Relaxed structures: Pnma Ni2Si(101) on Pa-3 PdAs2(111)

4 cells of Ni2Si(101) on 2 of PdAs2(111), with [10-1] along [10-1]; the film is strained by −0.5% and −0.6% in the plane and +0.7% along its normal. The learned potential PET-MAD placed the film on the substrate, for up to three pairs of terminations. DFT then relaxed up to 6 Å on each side of the interface, with the rest of the substrate held and the rest of the film rigid, and the same atoms of each slab alone.

The strained slab of Pnma Ni2Si(101) alone (96 Ni and 48 Si atoms), relaxed in r2SCAN+rVV10:
144
Lattice="8.4995 0 0 0 14.7215 0 0 0 24" pbc="T T F"
Ni 6.539 1.841 6.59
Ni 6.539 5.521 6.59
Ni 6.539 9.202 6.59
Ni 6.539 12.882 6.59
Si 1.85 0.001 6.777
Si 1.85 3.681 6.777
Si 1.85 7.361 6.777
Si 1.85 11.042 6.777
Ni 4.941 0.001 6.932
Ni 4.941 3.681 6.932
Ni 4.941 7.362 6.932
Ni 4.941 11.042 6.932
Ni 3.081 1.841 6.984
Ni 3.081 5.521 6.984
Ni 3.081 9.201 6.984
Ni 3.081 12.882 6.984
Si 7.499 0.001 7.316
Ni 0.589 1.841 7.261
Si 7.499 3.681 7.316
Ni 0.589 5.521 7.261
Si 7.499 7.362 7.316
Ni 0.589 9.202 7.261
Si 7.499 11.042 7.316
Ni 0.589 12.882 7.261
Si 4.985 1.841 8.261
Si 4.985 5.521 8.261
Si 4.985 9.202 8.261
Si 4.985 12.882 8.261
Ni 3.251 0.001 8.704
Ni 3.251 3.681 8.704
Ni 3.251 7.361 8.704
Ni 3.251 11.042 8.704
Ni 0.631 0.001 9.002
Ni 7.267 1.841 8.976
Ni 0.631 3.681 9.002
Ni 7.267 5.522 8.976
Ni 0.631 7.361 9.002
Ni 7.267 9.202 8.976
Ni 0.631 11.042 9.002
Ni 7.267 12.883 8.976
Si 1.977 1.841 9.214
Si 1.977 5.521 9.214
Si 1.977 9.201 9.214
Si 1.977 12.882 9.214
Ni 5.596 0.001 9.555
Ni 5.596 3.681 9.555
Ni 5.596 7.362 9.555
Ni 5.596 11.042 9.555
Ni 3.964 1.84 10.388
Ni 3.964 5.521 10.388
Ni 3.964 9.201 10.388
Ni 3.964 12.881 10.388
Si 7.574 0.002 10.663
Si 7.574 3.682 10.663
Si 7.574 7.362 10.663
Si 7.574 11.043 10.663
Ni 0.418 1.841 10.9
Ni 0.418 5.521 10.9
Ni 0.418 9.202 10.9
Ni 0.418 12.882 10.9
Ni 2.311 3.678 10.988
Ni 2.311 7.358 10.988
Ni 2.311 11.039 10.988
Ni 2.311 14.719 10.988
Ni 6.34 1.843 11.327
Ni 6.34 5.524 11.327
Ni 6.34 9.204 11.327
Ni 6.34 12.885 11.327
Si 4.598 0.001 11.601
Si 4.598 3.681 11.601
Si 4.598 7.362 11.601
Si 4.598 11.042 11.601
Si 2.153 1.835 12.389
Si 2.153 5.516 12.389
Si 2.153 9.196 12.389
Si 2.153 12.876 12.389
Ni 0.45 0 12.656
Ni 0.45 3.681 12.656
Ni 0.45 7.361 12.656
Ni 0.45 11.042 12.656
Ni 4.472 1.842 13.002
Ni 4.472 5.523 13.002
Ni 4.472 9.203 13.002
Ni 4.472 12.884 13.002
Ni 6.352 0.007 13.077
Ni 6.352 3.688 13.077
Ni 6.352 7.368 13.077
Ni 6.352 11.048 13.077
Si 7.701 1.844 13.258
Si 7.701 5.524 13.258
Si 7.701 9.205 13.258
Si 7.701 12.885 13.258
Ni 2.812 3.678 13.576
Ni 2.812 7.358 13.576
Ni 2.812 11.039 13.576
Ni 2.812 14.719 13.576
Ni 1.141 1.84 14.432
Ni 1.141 5.52 14.432
Ni 1.141 9.2 14.432
Ni 1.141 12.881 14.432
Si 4.792 -0.001 14.798
Si 4.792 3.679 14.798
Si 4.792 7.36 14.798
Si 4.792 11.04 14.798
Ni 6.138 1.84 14.932
Ni 6.138 5.52 14.932
Ni 6.138 9.2 14.932
Ni 6.138 12.881 14.932
Ni 7.987 0 14.976
Ni 7.987 3.68 14.976
Ni 7.987 7.361 14.976
Ni 7.987 11.041 14.976
Ni 3.482 1.839 15.232
Ni 3.482 5.519 15.232
Ni 3.482 9.199 15.232
Ni 3.482 12.88 15.232
Si 1.8 -0.001 15.689
Si 1.8 3.679 15.689
Si 1.8 7.359 15.689
Si 1.8 11.04 15.689
Si 7.753 1.839 16.61
Si 7.753 5.519 16.61
Si 7.753 9.2 16.61
Si 7.753 12.88 16.61
Ni 6.212 -0.001 16.721
Ni 6.212 3.68 16.721
Ni 6.212 7.36 16.721
Ni 6.212 11.041 16.721
Ni 3.682 -0.001 16.969
Ni 1.832 1.839 17.028
Ni 3.682 3.679 16.969
Ni 1.832 5.52 17.028
Ni 3.682 7.359 16.969
Ni 1.832 9.2 17.028
Ni 3.682 11.04 16.969
Ni 1.832 12.88 17.028
Si 4.921 1.839 17.14
Si 4.921 5.519 17.14
Si 4.921 9.2 17.14
Si 4.921 12.88 17.14
Ni 0.242 3.679 17.351
Ni 0.242 7.359 17.351
Ni 0.242 11.04 17.351
Ni 0.242 14.72 17.351

The interface (64 As, 96 Ni, 32 Pd and 48 Si atoms), relaxed in r2SCAN+rVV10:
240
Lattice="8.4995 0 0 0 14.7215 0 0 0 38.4" pbc="T T F"
As 4.25 2.45 6.656
As 0.001 9.81 6.656
As 2.139 0.982 7.08
As 6.575 1.349 7.078
As 4.037 5.025 7.082
As 6.388 8.343 7.08
As 2.325 8.71 7.078
As 8.287 12.386 7.082
Pd 0.005 0.003 8.093
Pd 4.275 0.147 8.109
Pd 2.243 3.59 8.104
Pd 6.234 3.623 8.102
Pd 4.255 7.364 8.093
Pd 0.025 7.508 8.109
Pd 1.984 10.984 8.102
Pd 6.493 10.95 8.104
As 8.498 4.905 8.437
As 4.248 12.266 8.437
As 6.374 0.096 9.389
As 1.146 1.802 9.389
As 5.235 5.468 9.385
As 2.125 7.457 9.389
As 5.395 9.162 9.389
As 0.985 12.829 9.385
As 3.124 0.646 10.224
As 6.382 2.385 10.224
As 3.246 4.333 10.222
As 7.374 8.007 10.224
As 2.132 9.745 10.224
As 7.496 11.694 10.222
As 0.001 4.908 10.901
As 4.251 12.269 10.901
Pd 4.251 2.454 11.549
Pd 0.001 9.815 11.549
Pd 8.49 2.468 11.566
Pd 2.119 6.118 11.563
Pd 6.393 6.137 11.561
Pd 4.24 9.828 11.566
Pd 2.143 13.498 11.561
Pd 6.369 13.478 11.563
As 0 0 12.082
As 4.25 7.361 12.082
As 5.238 0.571 12.89
As 2.125 2.539 12.89
As 5.386 4.251 12.89
As 0.989 7.931 12.89
As 6.375 9.9 12.89
As 1.136 11.612 12.89
As 7.363 3.11 13.697
As 2.125 4.822 13.697
As 7.511 6.79 13.697
As 3.113 10.47 13.697
As 6.375 12.183 13.697
As 3.261 14.151 13.697
As 0 0 14.504
As 4.25 7.361 14.504
Pd 2.127 1.227 15.031
Pd 6.371 1.216 15.002
Pd 0.012 4.903 15.024
Pd 4.251 4.898 15.031
Pd 2.113 8.59 15.042
Pd 6.392 8.597 15.024
Pd 0.015 12.262 15.031
Pd 4.256 12.269 15.021
As 4.248 2.442 15.58
As 0.01 9.821 15.634
As 5.353 14.078 16.336
As 1.039 3.049 16.362
As 6.406 4.955 16.353
As 1.102 6.701 16.393
As 5.263 10.419 16.366
As 2.153 12.338 16.39
As 7.536 1.867 17.09
As 3.104 5.548 17.149
As 6.429 7.261 17.104
As 3.261 9.274 17.145
As 7.346 12.913 17.121
As 2.121 14.641 17.171
As 4.253 2.446 18.015
As 0.045 9.825 18.119
Pd 4.281 7.347 18.331
Pd 6.451 3.586 18.44
Pd 8.47 14.697 18.431
Pd 4.179 0.02 18.5
Pd 8.447 7.375 18.537
Pd 2.174 11.031 18.534
Pd 6.434 11.083 18.496
Pd 2.18 3.732 18.557
As 8.475 4.939 19.105
As 4.368 12.292 19.16
As 5.265 5.405 19.622
As 5.549 9.073 19.581
As 6.303 0.314 19.685
As 0.843 1.992 19.708
As 2.12 7.613 19.704
As 0.966 12.833 19.751
Ni 7.346 13.159 20.789
Si 3.54 0.318 20.894
Ni 7.296 2.104 20.865
Si 3.653 3.984 20.928
Ni 7.282 5.762 20.927
Ni 7.356 9.422 20.859
Si 3.59 11.273 21.199
Ni 0.573 0.254 21.315
Ni 0.471 3.933 21.252
Ni 2.307 9.436 21.278
Ni 2.417 2.158 21.372
Ni 2.369 5.817 21.377
Ni 0.452 7.589 21.381
Ni 0.396 11.321 21.413
Si 3.688 7.642 21.546
Ni 2.408 13.195 21.504
Ni 4.921 13.194 21.547
Ni 4.869 2.14 21.743
Ni 4.91 9.496 21.75
Ni 4.923 5.803 21.871
Si 6.581 11.32 21.895
Si 6.58 3.917 22.017
Si 6.639 7.624 22.045
Si 6.686 0.248 22.11
Si 0.535 2.109 22.736
Si 0.516 5.737 22.724
Si 0.527 9.459 22.737
Si 0.504 13.139 22.785
Ni 2.253 0.303 23.141
Ni 2.254 3.971 23.065
Ni 2.233 11.257 23.101
Ni 2.177 7.649 23.218
Ni 4.823 0.237 23.416
Ni 6.74 2.101 23.443
Ni 6.755 9.501 23.431
Ni 4.833 11.316 23.423
Ni 6.725 13.097 23.417
Ni 4.844 3.949 23.521
Ni 6.771 5.753 23.481
Ni 4.865 7.646 23.558
Si 3.511 2.12 23.672
Si 3.48 5.786 23.73
Si 3.493 9.47 23.74
Si 3.493 13.139 23.658
Ni 8.382 0.259 23.954
Ni 8.394 3.916 23.982
Ni 8.35 7.614 23.964
Ni 8.383 11.301 24.016
Ni 1.525 2.107 24.844
Ni 1.496 5.772 24.847
Ni 1.505 9.47 24.869
Ni 1.532 13.143 24.861
Si 6.39 0.257 25.117
Si 6.4 11.316 25.141
Si 6.423 3.934 25.166
Si 6.447 7.624 25.209
Ni 5.058 13.146 25.341
Ni 3.179 0.269 25.438
Ni 5.069 2.099 25.36
Ni 3.158 3.947 25.441
Ni 5.085 5.789 25.379
Ni 5.092 9.468 25.373
Ni 3.181 11.309 25.429
Ni 3.159 7.625 25.47
Ni 7.649 2.082 25.79
Ni 7.658 5.769 25.804
Ni 7.649 9.479 25.794
Ni 7.641 13.159 25.787
Si 0.868 7.62 26.049
Si 0.883 0.265 26.053
Si 0.879 3.935 26.065
Si 0.889 11.31 26.073
Si 3.332 2.11 26.85
Si 3.332 5.79 26.85
Si 3.332 9.471 26.85
Si 3.332 13.151 26.85
Ni 5.034 0.264 27.117
Ni 5.034 3.945 27.117
Ni 5.034 7.625 27.117
Ni 5.034 11.306 27.117
Ni 7.632 0.258 27.539
Ni 1.012 2.103 27.463
Ni 7.632 3.938 27.539
Ni 1.012 5.783 27.463
Ni 7.632 7.618 27.539
Ni 1.012 9.463 27.463
Ni 7.632 11.299 27.539
Ni 1.012 13.144 27.463
Si 6.283 2.101 27.72
Si 6.283 5.782 27.72
Si 6.283 9.462 27.72
Si 6.283 13.143 27.72
Ni 2.672 0.267 28.038
Ni 2.672 3.948 28.038
Ni 2.672 7.628 28.038
Ni 2.672 11.309 28.038
Ni 4.343 2.106 28.893
Ni 4.343 5.786 28.893
Ni 4.343 9.466 28.893
Ni 4.343 13.147 28.893
Si 0.692 0.266 29.259
Si 0.692 3.946 29.259
Si 0.692 7.627 29.259
Si 0.692 11.307 29.259
Ni 5.996 0.265 29.437
Ni 7.845 2.106 29.394
Ni 5.996 3.945 29.437
Ni 7.845 5.786 29.394
Ni 5.996 7.625 29.437
Ni 7.845 9.466 29.394
Ni 5.996 11.306 29.437
Ni 7.845 13.147 29.394
Ni 2.002 2.107 29.693
Ni 2.002 5.787 29.693
Ni 2.002 9.467 29.693
Ni 2.002 13.148 29.693
Si 3.684 0.266 30.15
Si 3.684 3.946 30.15
Si 3.684 7.627 30.15
Si 3.684 11.307 30.15
Si 6.231 2.107 31.071
Si 6.231 5.787 31.071
Si 6.231 9.467 31.071
Si 6.231 13.148 31.071
Ni 7.772 0.265 31.182
Ni 7.772 3.946 31.182
Ni 7.772 7.626 31.182
Ni 7.772 11.306 31.182
Ni 1.802 0.266 31.43
Ni 1.802 3.946 31.43
Ni 1.802 7.627 31.43
Ni 1.802 11.307 31.43
Ni 3.652 2.106 31.489
Ni 3.652 5.786 31.489
Ni 3.652 9.467 31.489
Ni 3.652 13.147 31.489
Si 0.563 2.106 31.601
Si 0.563 5.787 31.601
Si 0.563 9.467 31.601
Si 0.563 13.147 31.601
Ni 5.242 0.266 31.812
Ni 5.242 3.947 31.812
Ni 5.242 7.627 31.812
Ni 5.242 11.307 31.812

The interface (64 As, 96 Ni, 32 Pd and 48 Si atoms), relaxed in r2SCAN+rVV10:
240
Lattice="8.4995 0 0 0 14.7215 0 0 0 38.4" pbc="T T F"
As 5.964 0.062 6.516
As 1.323 2.158 6.527
As 5.46 5.129 6.523
As 1.714 7.423 6.516
As 5.573 9.519 6.527
As 1.21 12.49 6.523
As 7.509 1.809 7.435
As 3.175 5.602 7.441
As 6.313 7.305 7.439
As 3.259 9.17 7.435
As 7.424 12.963 7.441
As 2.064 14.666 7.439
As 4.249 2.454 7.878
As 8.498 9.814 7.878
Pd 4.352 0.031 8.594
Pd 2.1 3.576 8.595
Pd 6.297 3.754 8.594
Pd 0.102 7.391 8.594
Pd 6.349 10.937 8.595
Pd 2.047 11.114 8.594
Pd 0 -0.001 8.888
Pd 4.25 7.36 8.888
As 8.498 4.907 9.14
As 4.249 12.268 9.14
As 6.338 0.121 10.06
As 1.186 1.809 10.061
As 5.224 5.425 10.062
As 2.088 7.482 10.06
As 5.436 9.17 10.061
As 0.974 12.786 10.062
As 3.174 0.647 10.785
As 6.354 2.423 10.784
As 3.222 4.289 10.786
As 7.424 8.008 10.785
As 2.104 9.784 10.784
As 7.472 11.65 10.786
As 0 4.907 11.624
As 4.25 12.268 11.624
Pd 0 2.454 12.148
Pd 4.25 2.454 12.148
Pd 2.125 6.134 12.148
Pd 6.375 6.134 12.148
Pd 0 9.814 12.148
Pd 4.25 9.814 12.148
Pd 2.125 13.495 12.148
Pd 6.375 13.495 12.148
As 0 0 12.672
As 4.25 7.361 12.672
As 5.238 0.571 13.479
As 2.125 2.539 13.479
As 5.386 4.251 13.479
As 0.989 7.931 13.479
As 6.375 9.9 13.479
As 1.136 11.612 13.479
As 7.363 3.11 14.274
As 2.128 4.809 14.269
As 7.531 6.79 14.279
As 3.091 10.462 14.276
As 6.375 12.173 14.278
As 3.275 14.15 14.269
As 4.235 7.36 15.103
As 0.012 14.707 15.084
Pd 2.136 1.218 15.586
Pd 6.413 1.225 15.616
Pd 0.011 4.904 15.592
Pd 4.246 4.897 15.604
Pd 6.387 8.549 15.627
Pd 2.099 8.598 15.632
Pd 4.248 12.264 15.579
Pd 8.48 12.253 15.634
As 4.26 2.439 16.139
As 8.498 9.797 16.306
As 5.236 10.355 16.846
As 6.381 5.038 16.905
As 2.098 12.343 16.934
As 1.017 3.002 16.967
As 1.121 6.68 16.968
As 5.454 14.072 16.963
As 3.116 5.529 17.746
As 2.061 14.635 17.685
As 7.621 1.732 17.794
As 3.241 9.282 17.763
As 7.488 12.983 17.837
As 6.317 7.29 17.873
As 4.313 2.482 18.626
Pd 6.487 3.617 18.902
As 8.459 9.757 18.934
Pd 6.417 11.038 18.901
Pd 4.15 0.057 19.012
Pd 2.199 3.707 19.125
Pd 8.473 7.275 19.121
Pd 3.979 7.388 19.073
Pd 2.108 11.01 19.119
As 4.22 12.278 19.055
Pd 0.15 -0.001 19.195
As 0.007 4.813 19.515
Si 5.424 7.506 20.835
Si 5.491 0.169 20.869
Ni 3.607 1.956 20.919
Si 5.259 3.884 20.853
Ni 3.669 9.353 20.909
Ni 3.642 5.588 20.98
Si 5.364 11.224 20.972
Ni 0.967 2.003 21.131
Ni 1.008 9.318 21.06
Ni 3.646 13.082 21.111
Ni 1.013 12.997 21.182
Si 2.226 0.158 21.268
Ni 1.032 5.686 21.326
Si 2.363 7.509 21.275
Ni 7.606 11.17 21.304
Ni 7.616 0.151 21.444
Ni 7.512 3.892 21.402
Ni 7.571 7.498 21.439
Si 2.336 3.791 21.589
Si 2.332 11.171 21.558
Ni 5.891 2.037 22.038
Ni 5.88 9.338 22.048
Ni 5.858 5.698 22.087
Ni 5.935 13.059 22.115
Ni 4.176 0.188 22.815
Ni 4.179 7.519 22.815
Si 7.998 9.35 22.808
Si 7.981 2.003 22.853
Ni 4.241 3.836 22.868
Si 7.933 5.712 22.948
Ni 4.218 11.197 22.883
Si 8.006 13.041 22.876
Ni 0.867 7.53 23.116
Ni 0.844 0.17 23.151
Ni 0.738 3.857 23.21
Ni 2.579 9.375 23.238
Ni 0.752 11.194 23.181
Ni 2.577 2.027 23.274
Ni 2.603 5.662 23.318
Ni 2.571 13.029 23.314
Ni 6.691 11.178 23.724
Ni 6.675 0.192 23.76
Ni 6.671 3.838 23.756
Ni 6.664 7.559 23.754
Si 4.875 1.991 24.036
Si 4.859 9.348 24.043
Si 4.829 13.067 24.048
Si 4.847 5.697 24.068
Si 2.45 0.167 24.725
Si 2.433 3.835 24.733
Si 2.449 7.534 24.72
Si 2.428 11.193 24.726
Ni 0.687 1.992 24.941
Ni 0.687 9.347 24.919
Ni 0.702 5.712 24.958
Ni 0.692 13.059 24.95
Ni 4.734 0.171 25.416
Ni 4.733 3.836 25.412
Ni 4.737 7.531 25.422
Ni 4.733 11.203 25.409
Ni 6.63 2.006 25.488
Ni 6.639 5.691 25.468
Ni 6.627 9.372 25.482
Ni 6.625 13.043 25.459
Si 8.005 11.204 25.645
Si 7.995 0.162 25.671
Si 8.011 3.847 25.655
Si 7.996 7.535 25.674
Ni 3.079 2 25.947
Ni 3.086 5.685 25.942
Ni 3.08 9.364 25.944
Ni 3.083 13.044 25.947
Ni 1.476 0.161 26.838
Ni 1.476 3.842 26.838
Ni 1.476 7.522 26.838
Ni 1.476 11.202 26.838
Si 5.078 2.006 27.148
Si 5.078 5.686 27.148
Si 5.078 9.366 27.148
Si 5.078 13.047 27.148
Ni 6.421 0.165 27.315
Ni 8.326 2.005 27.343
Ni 6.421 3.845 27.315
Ni 8.326 5.686 27.343
Ni 6.421 7.526 27.315
Ni 8.326 9.366 27.343
Ni 6.421 11.206 27.315
Ni 8.326 13.046 27.343
Ni 3.856 0.165 27.755
Ni 3.856 3.846 27.755
Ni 3.856 7.526 27.755
Ni 3.856 11.206 27.755
Si 2.115 2.003 28.04
Si 2.115 5.683 28.04
Si 2.115 9.364 28.04
Si 2.115 13.044 28.04
Si 8.228 0.165 28.725
Si 8.228 3.846 28.725
Si 8.228 7.526 28.725
Si 8.228 11.207 28.725
Ni 6.488 2.007 29.034
Ni 6.488 5.687 29.034
Ni 6.488 9.367 29.034
Ni 6.488 13.048 29.034
Ni 2.026 0.163 29.419
Ni 2.026 3.843 29.419
Ni 2.026 7.524 29.419
Ni 2.026 11.204 29.419
Ni 3.851 2.006 29.521
Ni 3.851 5.687 29.521
Ni 3.851 9.367 29.521
Ni 3.851 13.048 29.521
Si 5.184 0.166 29.831
Si 5.184 3.846 29.831
Si 5.184 7.527 29.831
Si 5.184 11.207 29.831
Ni 0.404 2.004 29.893
Ni 0.404 5.684 29.893
Ni 0.404 9.365 29.893
Ni 0.404 13.045 29.893
Ni 7.212 0.165 30.785
Ni 7.212 3.846 30.785
Ni 7.212 7.526 30.785
Ni 7.212 11.206 30.785
Si 2.297 2.007 31.317
Ni 5.55 2.004 31.327
Si 2.297 5.687 31.317
Ni 5.55 5.684 31.327
Si 2.297 9.367 31.317
Ni 5.55 9.365 31.327
Si 2.297 13.048 31.317
Ni 5.55 13.045 31.327
Ni 3.563 0.167 31.367
Ni 3.563 3.847 31.367
Ni 3.563 7.527 31.367
Ni 3.563 11.208 31.367
Ni 0.946 0.166 31.658
Ni 0.946 3.846 31.658
Ni 0.946 7.526 31.658
Ni 0.946 11.207 31.658
Si 7.83 2.006 31.939
Si 7.83 5.686 31.939
Si 7.83 9.367 31.939
Si 7.83 13.047 31.939

The strained slab of Pnma Ni2Si(101) alone (96 Ni and 48 Si atoms), relaxed in r2SCAN+rVV10:
144
Lattice="8.4995 0 0 0 14.7215 0 0 0 25.6" pbc="T T F"
Si 5.334 0.154 7.247
Si 5.335 3.835 7.247
Si 5.334 7.515 7.247
Si 5.335 11.196 7.247
Ni 3.735 1.994 7.455
Ni 3.735 5.675 7.455
Ni 3.735 9.356 7.455
Ni 3.735 13.036 7.455
Si 2.4 0.154 7.72
Ni 1.146 1.994 7.721
Si 2.4 3.835 7.72
Ni 1.146 5.675 7.72
Si 2.4 7.515 7.72
Ni 1.146 9.355 7.721
Si 2.399 11.196 7.721
Ni 1.146 13.036 7.721
Ni 7.571 0.154 7.803
Ni 7.571 3.835 7.802
Ni 7.571 7.515 7.802
Ni 7.571 11.196 7.803
Ni 5.934 1.994 8.411
Ni 5.934 5.675 8.411
Ni 5.934 9.355 8.411
Ni 5.934 13.036 8.412
Si 8.011 1.995 9.224
Si 8.011 5.675 9.224
Si 8.011 9.355 9.224
Si 8.011 13.036 9.225
Ni 4.253 0.154 9.27
Ni 4.253 3.834 9.27
Ni 4.253 7.515 9.27
Ni 4.253 11.195 9.27
Ni 0.875 0.154 9.525
Ni 0.876 3.835 9.524
Ni 0.876 7.515 9.524
Ni 0.875 11.195 9.525
Ni 2.666 1.994 9.744
Ni 2.666 5.675 9.744
Ni 2.666 9.355 9.744
Ni 2.666 13.035 9.744
Ni 6.719 0.155 10.165
Ni 6.72 3.834 10.165
Ni 6.72 7.515 10.165
Ni 6.719 11.195 10.165
Si 4.944 1.994 10.435
Si 4.943 5.675 10.436
Si 4.944 9.355 10.435
Si 4.943 13.036 10.436
Si 2.464 0.154 11.141
Si 2.464 3.834 11.141
Si 2.464 7.514 11.141
Si 2.464 11.195 11.141
Ni 0.701 1.994 11.314
Ni 0.701 5.675 11.314
Ni 0.701 9.355 11.314
Ni 0.701 13.035 11.314
Ni 4.761 0.154 11.822
Ni 4.761 3.834 11.822
Ni 4.761 7.515 11.822
Ni 4.761 11.195 11.822
Ni 6.666 1.995 11.893
Ni 6.666 5.675 11.893
Ni 6.666 9.355 11.893
Ni 6.666 13.036 11.893
Si 8.039 0.154 12.073
Si 8.039 3.835 12.073
Si 8.039 7.515 12.073
Si 8.039 11.195 12.073
Ni 3.105 1.994 12.362
Ni 3.105 5.674 12.362
Ni 3.105 9.354 12.362
Ni 3.105 13.035 12.362
Ni 1.51 0.151 13.248
Ni 1.51 3.832 13.248
Ni 1.51 7.512 13.248
Ni 1.51 11.192 13.248
Si 5.112 1.995 13.558
Si 5.112 5.676 13.558
Si 5.112 9.356 13.558
Si 5.112 13.037 13.558
Ni 6.456 0.155 13.725
Ni 6.456 3.835 13.725
Ni 6.456 7.516 13.725
Ni 6.456 11.196 13.725
Ni 8.361 1.995 13.753
Ni 8.361 5.675 13.753
Ni 8.361 9.356 13.753
Ni 8.361 13.036 13.753
Ni 3.891 0.155 14.164
Ni 3.891 3.836 14.164
Ni 3.891 7.516 14.164
Ni 3.891 11.196 14.164
Si 2.149 1.993 14.45
Si 2.149 5.673 14.45
Si 2.149 9.353 14.45
Si 2.149 13.034 14.45
Si 8.262 0.155 15.135
Si 8.262 3.836 15.135
Si 8.262 7.516 15.135
Si 8.262 11.196 15.135
Ni 6.523 1.997 15.444
Ni 6.523 5.677 15.444
Ni 6.523 9.357 15.444
Ni 6.523 13.038 15.444
Ni 2.06 0.153 15.828
Ni 2.06 3.833 15.828
Ni 2.06 7.514 15.828
Ni 2.06 11.194 15.828
Ni 3.886 1.996 15.931
Ni 3.886 5.677 15.931
Ni 3.886 9.357 15.931
Ni 3.886 13.037 15.931
Si 5.218 0.156 16.241
Si 5.218 3.836 16.241
Si 5.218 7.517 16.241
Si 5.218 11.197 16.241
Ni 0.438 1.994 16.303
Ni 0.438 5.674 16.303
Ni 0.438 9.355 16.303
Ni 0.438 13.035 16.303
Ni 7.246 0.155 17.195
Ni 7.246 3.836 17.195
Ni 7.246 7.516 17.195
Ni 7.246 11.196 17.195
Si 2.331 1.997 17.727
Ni 5.584 1.994 17.737
Si 2.331 5.677 17.727
Ni 5.584 5.674 17.737
Si 2.331 9.357 17.727
Ni 5.584 9.354 17.737
Si 2.331 13.038 17.727
Ni 5.584 13.035 17.737
Ni 3.597 0.156 17.777
Ni 3.597 3.837 17.777
Ni 3.597 7.517 17.777
Ni 3.597 11.197 17.777
Ni 0.98 0.156 18.067
Ni 0.98 3.836 18.067
Ni 0.98 7.516 18.067
Ni 0.98 11.197 18.067
Si 7.865 1.996 18.349
Si 7.865 5.676 18.349
Si 7.865 9.357 18.349
Si 7.865 13.037 18.349
